Relaxed point defects in Pd13Ca2Si2Mg (P4mm)

Each is one defect in a periodic cell, named by the atoms that it adds and removes. Nearby atoms may have rearranged, and its site needn't be the most stable one. Unless it was free, the lattice is the bulk crystal's, which may come from another functional.

One interstitial H atom (Ca8HMg4Pd52Si8), relaxed in r2SCAN with the lattice free:
73
Lattice="7.973 0 -0.0001 -7.973 7.973 0.0001 19.9323 -19.9323 18.2252" pbc="T T T"
H 3.999 -0.015 0.235
Ca 6.004 -2.02 2.124
Ca 9.969 -2.02 2.124
Pd 4 -0.017 2.138
Pd 7.987 -0.017 2.108
Ca -1.969 1.987 2.124
Ca 1.997 1.987 2.124
Pd 0.014 3.97 2.106
Pd 4 3.97 2.108
Pd 5.994 -4.003 4.296
Pd 9.98 -4.003 4.296
Pd 4 -2.009 4.29
Pd 7.987 -2.01 4.296
Pd 2.008 -0.017 4.29
Pd 5.993 -0.017 4.29
Pd 0.014 1.977 4.296
Pd 4 1.976 4.29
Si 7.987 -4.003 5.691
Si 11.973 -4.003 5.689
Si 4 -0.017 5.688
Si 7.987 -0.017 5.689
Pd 7.987 -5.997 7.095
Pd 11.973 -5.995 7.092
Pd 5.993 -4.003 7.096
Pd 9.98 -4.003 7.095
Pd 4 -2.011 7.092
Pd 7.987 -2.009 7.096
Pd 2.006 -0.017 7.092
Pd 5.994 -0.017 7.092
Ca 13.966 -9.983 9.275
Ca 17.953 -9.983 9.275
Pd 11.973 -7.989 9.267
Pd 15.96 -7.99 9.27
Ca 9.98 -5.996 9.275
Ca 13.966 -5.996 9.275
Pd 7.987 -4.003 9.271
Pd 11.973 -4.003 9.27
Pd 13.966 -11.976 11.459
Pd 17.954 -11.976 11.459
Pd 11.973 -9.983 11.455
Pd 15.96 -9.982 11.459
Pd 9.98 -7.99 11.455
Pd 13.966 -7.99 11.455
Pd 7.987 -5.997 11.459
Pd 11.973 -5.996 11.455
Si 15.96 -11.976 12.855
Si 19.946 -11.976 12.854
Si 11.973 -7.989 12.851
Si 15.96 -7.989 12.854
Pd 15.96 -13.97 14.264
Pd 19.946 -13.97 14.259
Pd 13.966 -11.976 14.264
Pd 17.954 -11.976 14.264
Pd 11.973 -9.982 14.259
Pd 15.96 -9.982 14.264
Pd 9.981 -7.989 14.259
Pd 13.966 -7.989 14.259
Mg 17.959 -13.976 16.211
Mg 21.933 -13.976 16.21
Mg 9.986 -9.976 16.211
Mg 13.96 -9.976 16.211
Pd 19.946 -15.962 16.268
Pd 23.933 -15.962 16.27
Pd 15.96 -11.976 16.259
Pd 19.946 -11.976 16.27
Pd 19.946 -17.952 18.183
Pd 23.933 -17.938 18.188
Pd 17.956 -15.962 18.183
Pd 21.936 -15.962 18.183
Pd 15.96 -13.987 18.188
Pd 19.946 -13.973 18.183
Pd 13.948 -11.976 18.188
Pd 17.971 -11.976 18.188
